Relaxed point defects in Ca2Al2Sn2O9 (Pbcn)

Each is one defect in a periodic cell, named by the atoms that it adds and removes. Nearby atoms may have rearranged, and its site needn't be the most stable one. Unless it was free, the lattice is the bulk crystal's, which may come from another functional.

Ca in place of one Sn atom (Al16Ca17O72Sn15, charge -1, atomic moments summing to 0.8 μB), loosely relaxed in r2SCAN:
120
Lattice="8.9948 -5.5003 0 8.9948 5.5003 0 0 0 14.9142" pbc="T T T"
Al 10.425 -1.663 0.419
Al 3.118 1.042 0.408
Al 12.088 1.055 0.444
Al 10.41 3.804 0.438
O 11.064 -3.177 1.029
O 8.881 -1.266 1.142
O 2.46 -0.434 1.08
O 11.455 -0.416 1.129
O 13.626 1.495 1.134
O 11.045 2.319 1.088
O 8.874 4.241 1.136
O 4.631 1.501 1.15
O 7.51 -3.81 1.392
O 5.964 -1.057 1.353
O 14.959 -1.051 1.366
O 7.538 1.697 1.353
Ca 9.608 -4.723 2.139
Ca 3.903 -1.989 2.169
Ca 12.89 -1.993 2.157
Ca 9.597 0.76 2.172
Sn 7.593 -2.011 2.491
Sn 5.903 0.734 2.487
Sn 14.884 0.735 2.504
Sn 7.591 3.485 2.487
O 5.995 -2.938 3.418
O 7.491 -0.192 3.408
O 16.474 -0.203 3.42
O 6.011 2.55 3.417
O 8.993 -2.903 3.734
O 4.495 -0.152 3.735
O 13.483 -0.153 3.745
O 8.994 2.599 3.734
O 1.496 -0.185 4.049
O 11.981 -2.935 4.051
O 10.487 -0.183 4.069
O 11.986 2.563 4.061
Sn 10.389 -2.007 4.979
Sn 3.091 0.744 4.971
Sn 12.083 0.743 4.985
Sn 10.388 3.496 4.975
Ca 8.392 -4.734 5.282
Ca 5.074 -1.986 5.288
Ca 14.084 -1.982 5.282
Ca 8.392 0.773 5.285
O 10.449 -3.796 6.098
O 3.02 -1.041 6.1
O 12.026 -1.049 6.106
O 10.448 1.708 6.102
O 9.115 -1.25 6.342
O 4.354 1.504 6.344
O 9.118 4.25 6.344
O 6.932 -3.181 6.365
O 6.529 -0.422 6.35
O 15.529 -0.429 6.379
O 13.348 1.498 6.355
O 6.94 2.324 6.377
Al 7.563 -1.688 6.997
Al 5.899 1.058 7.012
Al 14.894 1.056 7.024
Al 7.575 3.81 7.024
Al 10.389 -3.795 7.874
Al 3.068 -1.045 7.876
Al 12.076 -1.048 7.884
Al 10.401 1.701 7.876
O 8.833 -4.238 8.512
O 11.029 -2.309 8.511
O 4.619 -1.487 8.517
O 13.628 -1.486 8.538
O 2.434 0.443 8.512
O 11.447 0.445 8.51
O 8.847 1.259 8.519
O 11.026 3.191 8.515
O 7.489 -1.676 8.753
O 5.949 1.058 8.779
O 14.935 1.051 8.793
O 7.528 3.804 8.791
Ca 9.564 -0.759 9.626
Ca 3.903 1.987 9.609
Ca 12.883 1.994 9.64
Ca 9.571 4.734 9.615
Sn 7.574 -3.467 9.904
Sn 5.886 -0.738 9.905
Sn 14.877 -0.731 9.941
Sn 7.598 2.012 9.915
O 5.946 -2.561 10.813
O 7.474 0.203 10.83
O 16.481 0.206 10.844
O 6.026 2.949 10.843
O 8.873 -2.488 11.08
O 4.498 0.141 11.151
O 13.505 0.166 11.199
O 8.993 2.877 11.172
O 12.208 -2.457 11.455
O 1.518 -0.034 11.492
O 10.519 0.22 11.481
O 12.023 2.901 11.542
Ca 10.406 -3.488 12.439
Sn 10.403 2.009 12.436
Sn 3.14 -0.768 12.454
Sn 12.074 -0.729 12.48
Ca 8.424 -0.772 12.711
Ca 5.087 2 12.724
Ca 14.1 1.97 12.719
Ca 8.409 4.714 12.728
O 10.46 -1.521 13.602
O 3.212 0.951 13.588
O 12.046 1.064 13.589
O 10.456 3.774 13.588
O 4.404 -1.578 13.82
O 15.494 0.43 13.85
O 9.126 1.269 13.813
O 7 -2.336 13.863
O 13.342 -1.5 13.875
O 6.545 0.421 13.853
O 6.954 3.186 13.862
O 9.114 -4.415 14.035
Al 7.551 -3.845 14.533
Al 5.933 -1.079 14.485
Al 14.897 -1.064 14.502
Al 7.581 1.688 14.486

Al in place of one O atom (Al17Ca16O71Sn16, charge +1), loosely relaxed in r2SCAN:
120
Lattice="8.9948 -5.5003 0 8.9948 5.5003 0 0 0 14.9142" pbc="T T T"
Al 10.556 -1.601 0.288
Al 3.067 1.101 0.442
Al 12.207 1.095 0.449
Al 10.421 3.8 0.389
O 8.939 -0.937 0.467
O 11.129 2.354 1.047
O 10.99 -3.118 1.056
O 2.406 -0.394 1.061
O 11.558 -0.399 1.078
O 8.872 4.173 1.089
O 7.533 -3.926 1.228
O 4.599 1.475 1.19
O 5.997 -1.026 1.349
O 13.688 1.588 1.253
O 14.982 -1.013 1.386
O 7.535 1.62 1.426
Sn 7.886 -1.919 1.874
Ca 9.578 -4.828 2.125
Ca 9.71 0.855 2.112
Ca 12.948 -1.958 2.197
Ca 3.87 -1.906 2.172
Sn 7.589 3.483 2.477
Sn 5.864 0.714 2.584
Sn 14.984 0.808 2.575
O 16.589 -0.167 3.406
O 6.035 2.56 3.452
O 6.284 -2.944 3.728
O 7.291 -0.245 3.747
O 9.031 2.617 3.705
O 4.431 -0.191 3.779
O 13.565 -0.122 3.78
O 10.523 -0.154 3.974
O 12.133 -2.984 4.059
O 1.48 -0.178 4.097
O 12.02 2.56 4.078
Al 7.617 -1.898 4.474
Sn 10.36 -2.113 4.77
Sn 12.071 0.693 4.976
Sn 10.413 3.48 4.986
Sn 3.082 0.746 5.056
Ca 14.038 -2.002 5.332
Ca 8.384 0.978 5.311
Ca 8.489 -4.89 5.419
Ca 4.841 -2.047 5.37
O 8.651 -1.236 5.955
O 11.902 -1.084 6.086
O 10.478 1.688 6.113
O 10.482 -3.87 6.174
O 2.961 -1.045 6.186
O 6.935 -3.145 6.303
O 15.572 -0.442 6.39
O 13.332 1.424 6.39
O 6.863 2.288 6.432
O 9.1 4.112 6.374
O 6.257 -0.515 6.457
O 4.281 1.534 6.467
Al 14.908 1.038 7.005
Al 7.402 -1.648 7.123
Al 5.817 1.039 7.087
Al 7.545 3.754 7.062
Al 10.416 -3.815 7.926
Al 12.046 -1.06 7.864
Al 10.401 1.696 7.895
Al 3.072 -1.047 7.966
O 8.836 -4.26 8.517
O 10.983 -2.289 8.529
O 13.619 -1.487 8.506
O 11.432 0.427 8.529
O 8.838 1.23 8.52
O 4.62 -1.508 8.622
O 2.446 0.436 8.614
O 11.026 3.174 8.562
O 7.559 -1.69 8.842
O 14.974 1.063 8.776
O 7.53 3.777 8.817
O 5.962 1.027 8.851
Ca 3.918 1.994 9.625
Ca 12.893 1.962 9.629
Ca 9.578 4.727 9.647
Ca 9.61 -0.749 9.708
Sn 7.622 -3.507 9.945
Sn 14.9 -0.747 9.9
Sn 5.898 -0.744 10.001
Sn 7.609 1.987 9.952
O 16.503 0.167 10.83
O 6.03 -2.581 10.858
O 7.518 0.178 10.896
O 6.018 2.949 10.855
O 9.02 -2.61 11.176
O 4.522 0.149 11.234
O 13.524 0.149 11.155
O 9.023 2.88 11.17
O 12.047 -2.568 11.477
O 1.536 0.177 11.497
O 10.558 0.211 11.537
O 12.03 2.94 11.533
Sn 10.436 -3.506 12.39
Sn 12.166 -0.748 12.415
Sn 10.43 2.019 12.442
Sn 3.106 -0.734 12.453
Ca 5.125 1.987 12.743
Ca 14.082 2.004 12.707
Ca 8.377 4.677 12.712
Ca 8.459 -0.758 12.856
O 10.583 -1.722 13.46
O 10.466 3.823 13.544
O 12.109 1.043 13.592
O 3.053 1.065 13.58
O 9.119 -4.261 13.73
O 15.49 0.387 13.763
O 9.149 1.342 13.823
O 6.911 -2.341 13.875
O 4.332 -1.503 13.861
O 13.363 -1.527 13.853
O 6.551 0.433 13.856
O 6.951 3.16 13.91
Al 7.559 -3.88 14.375
Al 14.908 -1.071 14.517
Al 5.882 -1.041 14.474
Al 7.596 1.671 14.541

Al in place of one O atom (Al17Ca16O71Sn16, charge +3), loosely relaxed in r2SCAN:
120
Lattice="8.9948 -5.5003 0 8.9948 5.5003 0 0 0 14.9142" pbc="T T T"
Al 10.521 -1.648 0.388
Al 3.073 1.08 0.413
Al 12.216 1.082 0.447
Al 10.421 3.78 0.374
O 8.96 -1.09 0.986
O 2.415 -0.414 1.039
O 11.146 2.349 1.049
O 11.021 -3.162 1.089
O 11.556 -0.406 1.081
O 8.879 4.154 1.098
O 4.607 1.476 1.151
O 7.584 -3.823 1.317
O 5.95 -1.028 1.344
O 13.702 1.589 1.275
O 14.986 -1.038 1.388
O 7.521 1.602 1.433
Ca 9.612 -4.849 2.094
Sn 7.604 -1.955 2.087
Ca 9.73 0.86 2.106
Ca 12.936 -1.978 2.166
Ca 3.819 -1.906 2.164
Sn 5.849 0.748 2.539
Sn 7.602 3.465 2.48
Sn 14.959 0.729 2.563
O 16.579 -0.178 3.395
O 6.051 2.532 3.474
O 6.409 -2.866 3.618
O 7.444 -0.442 3.581
O 9.034 2.602 3.71
O 4.488 -0.188 3.773
O 13.56 -0.129 3.792
O 12.059 -2.973 4.017
O 10.51 -0.138 4.001
O 1.486 -0.19 4.068
O 12.032 2.566 4.082
Sn 10.361 -2.063 4.754
Al 7.539 -1.898 4.759
Sn 12.078 0.705 4.989
Sn 3.069 0.754 5.007
Sn 10.412 3.477 4.987
Ca 14.05 -1.998 5.347
Ca 8.428 0.965 5.284
Ca 8.497 -4.926 5.385
Ca 4.78 -2.031 5.41
O 8.783 -1.292 6.022
O 10.444 -3.779 6.093
O 11.902 -1.085 6.066
O 10.484 1.692 6.115
O 6.94 -3.083 6.238
O 2.939 -1.017 6.163
O 6.442 -0.515 6.276
O 15.598 -0.425 6.372
O 13.366 1.437 6.361
O 4.324 1.478 6.383
O 6.894 2.283 6.394
O 9.109 4.124 6.368
Al 5.862 1.006 7.022
Al 14.93 1.045 7.003
Al 7.553 3.751 7.058
Al 7.477 -1.645 7.188
Al 10.389 -3.776 7.879
Al 3.063 -1.021 7.948
Al 12.049 -1.04 7.853
Al 10.402 1.714 7.905
O 8.799 -4.204 8.462
O 10.977 -2.267 8.498
O 4.662 -1.478 8.497
O 13.628 -1.477 8.462
O 11.446 0.448 8.52
O 8.838 1.226 8.508
O 2.421 0.471 8.554
O 11.033 3.198 8.557
O 5.969 0.999 8.784
O 14.976 1.082 8.763
O 7.531 3.784 8.81
O 7.565 -1.668 8.88
Ca 3.903 2.011 9.619
Ca 12.898 1.981 9.626
Ca 9.567 4.747 9.639
Ca 9.634 -0.744 9.716
Sn 14.879 -0.746 9.892
Sn 7.599 1.993 9.934
Sn 7.611 -3.504 9.958
Sn 5.874 -0.734 9.98
O 6 -2.568 10.844
O 16.483 0.171 10.828
O 5.982 2.934 10.815
O 7.479 0.196 10.887
O 8.996 -2.613 11.201
O 13.502 0.138 11.16
O 4.481 0.151 11.188
O 9 2.869 11.184
O 12 -2.55 11.503
O 1.503 0.19 11.506
O 12.006 2.928 11.526
O 10.519 0.191 11.572
Sn 10.414 -3.497 12.43
Sn 3.084 -0.743 12.429
Sn 12.136 -0.747 12.45
Sn 10.408 2.007 12.456
Ca 5.119 1.99 12.724
Ca 14.085 1.988 12.7
Ca 8.384 4.699 12.711
Ca 8.431 -0.743 12.778
O 10.447 3.805 13.536
O 10.492 -1.707 13.553
O 12.115 1.045 13.595
O 3.054 1.056 13.561
O 9.14 -4.281 13.801
O 4.338 -1.509 13.826
O 15.499 0.426 13.849
O 6.97 -2.299 13.928
O 13.362 -1.528 13.863
O 6.553 0.442 13.859
O 9.171 1.277 13.896
O 6.969 3.17 13.901
Al 7.591 -3.844 14.423
Al 5.872 -1.031 14.443
Al 14.914 -1.073 14.509
Al 7.598 1.679 14.537

Al in place of one O atom (Al17Ca16O71Sn16, charge +5), loosely relaxed in r2SCAN:
120
Lattice="8.9948 -5.5003 0 8.9948 5.5003 0 0 0 14.9142" pbc="T T T"
Al 3.535 0.338 0.088
Al 10.408 3.741 0.416
Al 12.177 1.02 0.502
O 4.596 1.343 1.024
O 2.377 -0.442 1.087
O 13.706 1.509 1.085
O 11.118 2.289 1.069
O 11.39 -0.496 1.203
O 8.9 4.109 1.18
O 15.07 -1.011 1.292
O 7.568 -3.744 1.38
O 9.125 -1.302 1.38
O 6.022 -1.058 1.356
O 7.51 1.671 1.408
Ca 13.168 -2.078 1.841
Ca 9.555 -4.87 2.124
Ca 3.9 -2.022 2.217
Ca 9.602 1.219 2.37
Sn 7.478 -1.986 2.526
Sn 5.891 0.734 2.497
Sn 14.91 0.753 2.487
Sn 7.535 3.518 2.511
Al 10.419 -1.563 2.638
O 5.875 2.598 3.312
O 5.952 -2.946 3.44
O 16.493 -0.151 3.405
O 11.621 -2.69 3.503
O 7.452 -0.176 3.452
O 9.13 -2.639 3.595
O 13.452 -0.147 3.641
O 4.44 -0.149 3.66
O 10.467 -0.283 3.924
O 8.851 2.684 3.865
O 11.819 2.506 3.958
O 1.45 -0.184 4.058
Sn 3.066 0.688 4.907
Sn 12.122 0.764 4.941
Sn 10.363 3.492 5.047
Sn 10.389 -1.977 5.238
Ca 14.167 -1.878 5.24
Ca 5.103 -1.971 5.339
Ca 8.388 -4.779 5.351
Ca 8.298 0.809 5.386
O 12.036 -1.048 6.05
O 10.5 -3.808 6.058
O 3.03 -1.063 6.073
O 4.328 1.601 6.126
O 10.465 1.635 6.064
O 13.375 1.489 6.307
O 6.957 -3.158 6.36
O 9.079 -1.167 6.428
O 6.48 -0.402 6.389
O 15.572 -0.403 6.384
O 6.879 2.36 6.373
O 9.143 4.246 6.431
Al 5.81 1.102 6.981
Al 14.915 1.077 7.028
Al 7.52 -1.664 7.052
Al 7.57 3.805 7.053
Al 10.436 -3.839 7.883
Al 3.092 -1.095 7.865
Al 12.126 -1.052 7.871
Al 10.409 1.672 7.86
O 11.06 -2.321 8.439
O 8.868 -4.271 8.485
O 4.648 -1.575 8.484
O 13.666 -1.516 8.505
O 2.502 0.417 8.491
O 11.462 0.419 8.498
O 8.844 1.242 8.489
O 11.045 3.156 8.516
O 7.538 -1.717 8.804
O 5.879 1.045 8.751
O 14.944 1.049 8.799
O 7.55 3.786 8.816
Ca 9.618 -0.777 9.562
Ca 3.902 1.993 9.636
Ca 12.894 1.955 9.611
Ca 9.586 4.721 9.568
Sn 5.885 -0.768 9.847
Sn 7.608 -3.523 9.889
Sn 14.909 -0.762 9.906
Sn 7.594 1.988 9.887
O 7.456 0.185 10.774
O 16.485 0.176 10.833
O 6.017 2.924 10.836
O 6.065 -2.538 10.88
O 9.031 -2.683 11.153
O 4.516 0.091 11.163
O 13.501 0.092 11.192
O 9.022 2.769 11.241
O 11.987 -2.625 11.542
O 1.454 0.126 11.512
O 10.511 0.128 11.541
O 12.125 2.847 11.641
Sn 3.088 -0.759 12.314
Sn 12.148 -0.833 12.431
Sn 10.453 1.914 12.435
Sn 10.386 -3.535 12.468
Ca 8.233 -0.952 12.477
Ca 14.175 1.828 12.657
Ca 5.172 1.939 12.684
Ca 8.448 4.701 12.669
O 3.023 1.023 13.487
O 10.42 -1.697 13.559
O 10.434 3.649 13.569
O 11.995 0.899 13.663
O 6.621 0.37 13.81
O 15.624 0.382 13.809
O 9.196 -4.274 13.918
O 6.913 -2.379 13.851
O 13.434 -1.551 13.871
O 7.103 3.082 13.858
O 4.261 -1.126 14.114
O 9.256 0.808 14.201
Al 15.037 -1.121 14.423
Al 7.617 -3.847 14.506
Al 5.977 -1.08 14.505
Al 7.642 1.576 14.553
Al 10.033 -0.686 14.889

Al in place of one O atom (Al17Ca16O71Sn16, charge -1), loosely relaxed in r2SCAN:
120
Lattice="8.9948 -5.5003 0 8.9948 5.5003 0 0 0 14.9142" pbc="T T T"
Al 12.118 1.018 0.48
Al 10.425 3.752 0.516
Al 10.424 -1.62 0.572
Al 3.178 0.941 0.56
O 11.033 -3.243 0.952
O 13.674 1.472 1.101
O 11.079 2.272 1.145
O 8.892 -1.221 1.241
O 2.476 -0.496 1.201
O 11.506 -0.437 1.223
O 4.665 1.502 1.189
O 8.899 4.232 1.189
O 7.529 -3.794 1.425
O 15.019 -1.052 1.372
O 5.987 -1.049 1.385
O 7.54 1.69 1.387
Ca 9.569 -4.751 2.227
Ca 3.952 -2.035 2.197
Ca 12.984 -1.981 2.185
Ca 9.597 0.801 2.237
Sn 7.59 -2.016 2.547
Sn 5.925 0.727 2.541
Sn 14.921 0.741 2.509
Sn 7.601 3.488 2.523
O 5.963 -2.927 3.433
O 6.002 2.566 3.44
O 7.495 -0.192 3.47
O 16.5 -0.192 3.462
O 13.505 -0.152 3.737
O 4.484 -0.145 3.749
O 8.988 -2.914 3.768
O 8.983 2.592 3.776
O 11.969 -2.938 4.024
O 1.472 -0.178 4.101
O 10.478 -0.182 4.084
O 11.97 2.56 4.056
Sn 10.39 -2.004 4.996
Sn 12.085 0.741 4.968
Sn 3.08 0.755 4.997
Sn 10.386 3.496 5.001
Ca 5.05 -1.982 5.302
Ca 14.08 -1.977 5.312
Ca 8.393 0.783 5.337
Ca 8.408 -4.727 5.376
O 10.468 -3.77 6.108
O 3.025 -1.062 6.095
O 12.031 -1.034 6.101
O 10.454 1.706 6.113
O 6.873 -3.161 6.334
O 9.09 -1.245 6.343
O 6.507 -0.409 6.335
O 15.523 -0.429 6.387
O 4.349 1.522 6.36
O 13.322 1.494 6.355
O 6.919 2.327 6.393
O 9.119 4.227 6.401
Al 7.531 -1.685 6.973
Al 5.885 1.055 7.028
Al 14.869 1.058 7.008
Al 7.557 3.806 7.042
Al 10.351 -3.759 7.905
Al 3.063 -1.05 7.867
Al 12.071 -0.999 7.878
Al 10.399 1.722 7.882
O 8.703 -4.202 8.302
O 2.417 0.447 8.416
O 10.997 -2.24 8.45
O 4.597 -1.462 8.542
O 13.615 -1.463 8.538
O 11.434 0.473 8.54
O 8.829 1.289 8.499
O 11.027 3.198 8.533
O 7.415 -1.639 8.718
O 5.931 1.06 8.797
O 14.877 1.052 8.775
O 7.499 3.796 8.805
Ca 3.916 2.015 9.544
Ca 9.546 4.747 9.501
Ca 9.508 -0.697 9.572
Ca 12.867 2.011 9.683
Sn 7.485 -3.453 9.792
Sn 5.849 -0.731 9.949
Sn 7.581 2.005 9.931
Sn 14.862 -0.73 9.959
O 5.87 -2.584 10.798
O 16.511 0.235 10.781
O 7.434 0.208 10.859
O 6.048 2.963 10.881
O 8.655 -2.323 10.981
Sn 10.357 -3.663 11.173
O 4.449 0.138 11.225
O 13.533 0.171 11.238
O 8.991 2.755 11.21
O 12.28 -2.487 11.473
O 1.459 -0.409 11.476
O 10.497 0.097 11.57
O 12.074 2.782 11.657
Sn 3.098 -0.836 12.484
Sn 12.127 -0.795 12.494
Sn 10.404 1.938 12.494
Ca 8.453 4.633 12.623
Ca 8.437 -0.836 12.718
Ca 5.062 1.988 12.734
Ca 14.153 1.931 12.777
O 12.044 0.968 13.638
Al 10.298 -3.594 13.727
O 10.502 -1.736 13.74
O 2.948 0.947 13.729
O 10.448 3.705 13.679
O 7 -2.354 13.892
O 4.389 -1.519 13.884
O 13.44 -1.468 13.903
O 6.531 0.413 13.872
O 15.751 0.402 13.858
O 9.148 1.167 13.886
O 7.015 3.149 13.858
Al 5.955 -1.091 14.518
Al 15.02 -1.054 14.504
Al 7.597 1.648 14.514
Al 7.763 -3.808 14.553

Al in place of one O atom (Al17Ca16O71Sn16, charge -3), loosely relaxed in r2SCAN:
120
Lattice="8.9948 -5.5003 0 8.9948 5.5003 0 0 0 14.9142" pbc="T T T"
Al 9.977 -1.113 0.139
O 8.675 0.001 0.302
Al 12.039 1.013 0.416
Al 10.404 3.758 0.44
Al 3.189 0.856 0.488
O 10.953 2.226 1.031
O 2.559 -0.63 1.15
O 11.323 -0.446 1.096
O 13.547 1.402 1.18
O 5.779 -0.95 1.346
O 4.498 1.583 1.344
O 8.922 4.11 1.29
O 14.88 -1.071 1.432
O 7.392 1.773 1.44
O 7.396 -4.043 1.47
Ca 3.958 -2.081 2.206
Ca 12.763 -1.929 2.165
Ca 9.478 -4.894 2.281
Ca 9.496 0.862 2.279
Sn 7.77 -1.987 2.493
Sn 5.861 0.743 2.556
Sn 14.854 0.73 2.583
Sn 7.506 3.467 2.559
O 5.966 -2.941 3.443
O 16.429 -0.26 3.546
O 5.938 2.568 3.518
O 7.411 -0.061 3.558
O 4.466 -0.186 3.813
O 13.444 -0.181 3.793
O 8.95 2.606 3.846
O 9.053 -3.089 3.943
O 11.99 -2.949 4.078
O 1.492 -0.206 4.135
O 10.479 -0.223 4.11
O 11.958 2.526 4.077
Sn 10.393 -2.052 5.027
Sn 3.106 0.733 5.009
Sn 12.073 0.723 5.015
Sn 10.395 3.479 5.009
Ca 5.117 -1.979 5.272
Ca 14.084 -1.982 5.311
Ca 8.432 -4.764 5.375
Ca 8.397 0.772 5.351
O 3.053 -1.071 6.138
O 12.046 -1.077 6.136
O 10.473 1.694 6.121
O 10.526 -3.829 6.173
O 6.95 -3.188 6.402
O 9.158 -1.26 6.424
O 6.548 -0.432 6.415
O 15.544 -0.434 6.426
O 4.364 1.5 6.403
O 13.361 1.49 6.372
O 6.946 2.326 6.412
O 9.161 4.22 6.436
Al 7.591 -1.7 7.018
Al 5.916 1.059 7.039
Al 14.902 1.058 7.036
Al 7.593 3.801 7.044
Al 10.465 -3.81 7.92
Al 3.131 -1.067 7.901
Al 12.126 -1.074 7.9
Al 10.441 1.709 7.878
O 8.889 -4.253 8.504
O 4.675 -1.528 8.547
O 2.512 0.427 8.545
O 11.488 0.434 8.452
O 8.876 1.274 8.483
O 11.084 3.176 8.534
O 11.092 -2.324 8.558
O 13.675 -1.49 8.574
O 7.54 -1.694 8.771
O 5.996 1.071 8.801
O 14.98 1.056 8.807
O 7.557 3.825 8.802
Ca 9.631 -0.713 9.588
Ca 3.975 1.97 9.646
Ca 9.651 4.766 9.626
Ca 12.882 1.936 9.659
Sn 7.621 -3.482 9.88
Sn 5.943 -0.738 9.905
Sn 14.972 -0.739 9.942
Sn 7.678 2.032 9.926
O 7.581 0.189 10.761
O 6.077 -2.54 10.856
O 16.572 0.218 10.86
O 6.114 2.961 10.881
O 9.032 -2.513 10.98
O 9.121 3.004 10.998
O 4.6 0.16 11.14
O 13.634 0.177 11.177
O 10.83 0.433 11.171
O 12.108 -2.463 11.423
O 1.681 0.187 11.427
O 12.089 3.006 11.466
Sn 10.445 -3.398 12.223
Sn 10.48 2.063 12.315
Sn 12.165 -0.65 12.388
Sn 3.219 -0.738 12.459
Ca 8.284 -0.745 12.708
Ca 14.162 1.963 12.722
Ca 5.2 1.991 12.777
Ca 8.351 4.549 12.809
O 8.864 1.507 13.231
O 10.456 -1.044 13.34
O 12.094 1.128 13.551
O 10.504 3.802 13.563
O 3.465 0.838 13.658
O 4.438 -1.679 13.776
O 13.331 -1.525 13.815
O 15.406 0.329 13.832
O 6.474 0.361 13.802
O 6.971 -2.451 13.96
O 6.928 3.07 14.026
O 8.959 -4.798 14.384
Al 5.912 -1.122 14.524
Al 14.857 -1.158 14.569
Al 7.693 1.45 14.572
Al 7.426 -4.005 14.652
Al 10.108 -3.493 14.741

Al in place of one O atom (Al17Ca16O71Sn16, charge +2, atomic moments summing to 0.8 μB), loosely relaxed in r2SCAN:
120
Lattice="8.9948 -5.5003 0 8.9948 5.5003 0 0 0 14.9142" pbc="T T T"
Al 10.535 -1.62 0.341
Al 3.074 1.088 0.43
Al 12.209 1.087 0.447
Al 10.427 3.792 0.391
O 8.939 -0.986 0.723
O 11.008 -3.139 1.069
O 2.415 -0.403 1.059
O 11.566 -0.406 1.079
O 11.139 2.35 1.052
O 8.879 4.168 1.098
O 4.613 1.462 1.167
O 7.532 -3.883 1.269
O 13.692 1.587 1.251
O 6.033 -1.049 1.367
O 14.983 -1.016 1.385
O 7.53 1.627 1.429
Ca 9.586 -4.833 2.102
Sn 7.822 -1.964 2.061
Ca 9.714 0.863 2.1
Ca 12.951 -1.974 2.172
Ca 3.875 -1.913 2.169
Sn 7.586 3.485 2.478
Sn 5.869 0.721 2.558
Sn 14.963 0.788 2.574
O 16.573 -0.162 3.406
O 6.036 2.546 3.454
O 6.245 -2.877 3.684
O 7.37 -0.32 3.652
O 9.021 2.614 3.709
O 4.463 -0.193 3.78
O 13.554 -0.126 3.783
O 12.112 -2.977 4.037
O 10.504 -0.134 3.996
O 1.473 -0.179 4.081
O 12.011 2.568 4.079
Al 7.479 -1.88 4.655
Sn 10.381 -2.076 4.768
Sn 3.072 0.749 5.017
Sn 12.075 0.705 4.976
Sn 10.399 3.483 4.982
Ca 14.047 -2.007 5.329
Ca 8.417 0.966 5.286
Ca 8.496 -4.911 5.4
Ca 4.764 -2.054 5.411
O 8.721 -1.299 5.96
O 10.464 -3.817 6.13
O 11.899 -1.081 6.075
O 10.48 1.694 6.118
O 2.929 -1.022 6.177
O 6.925 -3.113 6.25
O 6.38 -0.527 6.322
O 15.585 -0.438 6.378
O 13.338 1.419 6.385
O 4.308 1.486 6.416
O 6.884 2.277 6.407
O 9.103 4.122 6.377
Al 5.848 1.005 7.038
Al 14.915 1.035 6.998
Al 7.547 3.746 7.059
Al 7.451 -1.664 7.154
Al 10.402 -3.792 7.9
Al 12.05 -1.044 7.859
Al 10.404 1.709 7.903
Al 3.063 -1.028 7.958
O 8.814 -4.226 8.481
O 10.977 -2.272 8.507
O 4.651 -1.486 8.532
O 13.623 -1.484 8.483
O 11.442 0.442 8.529
O 8.841 1.225 8.515
O 2.432 0.459 8.589
O 11.033 3.189 8.567
O 5.971 1 8.803
O 14.978 1.072 8.763
O 7.53 3.776 8.813
O 7.567 -1.679 8.855
Ca 3.916 2.002 9.624
Ca 12.902 1.976 9.629
Ca 9.571 4.739 9.648
Ca 9.626 -0.746 9.719
Sn 14.891 -0.747 9.895
Sn 7.607 1.987 9.942
Sn 7.615 -3.509 9.952
Sn 5.887 -0.741 9.986
O 6.006 -2.579 10.838
O 16.497 0.166 10.827
O 5.997 2.935 10.829
O 7.498 0.184 10.891
O 9.006 -2.615 11.187
O 4.502 0.147 11.207
O 13.514 0.142 11.156
O 9.012 2.875 11.178
O 12.021 -2.559 11.488
O 1.523 0.182 11.509
O 12.023 2.937 11.534
O 10.54 0.204 11.553
Sn 10.424 -3.5 12.417
Sn 12.149 -0.748 12.434
Sn 3.102 -0.739 12.454
Sn 10.422 2.014 12.453
Ca 5.128 1.985 12.74
Ca 14.085 2.004 12.708
Ca 8.385 4.692 12.719
Ca 8.445 -0.749 12.824
O 10.534 -1.71 13.507
O 10.462 3.813 13.548
O 12.111 1.044 13.591
O 3.056 1.062 13.571
O 9.129 -4.271 13.772
O 15.495 0.407 13.795
O 6.943 -2.324 13.876
O 4.348 -1.497 13.86
O 13.364 -1.53 13.855
O 6.558 0.434 13.866
O 9.163 1.308 13.86
O 6.962 3.166 13.905
Al 7.57 -3.86 14.402
Al 14.912 -1.068 14.511
Al 5.899 -1.045 14.483
Al 7.6 1.676 14.542
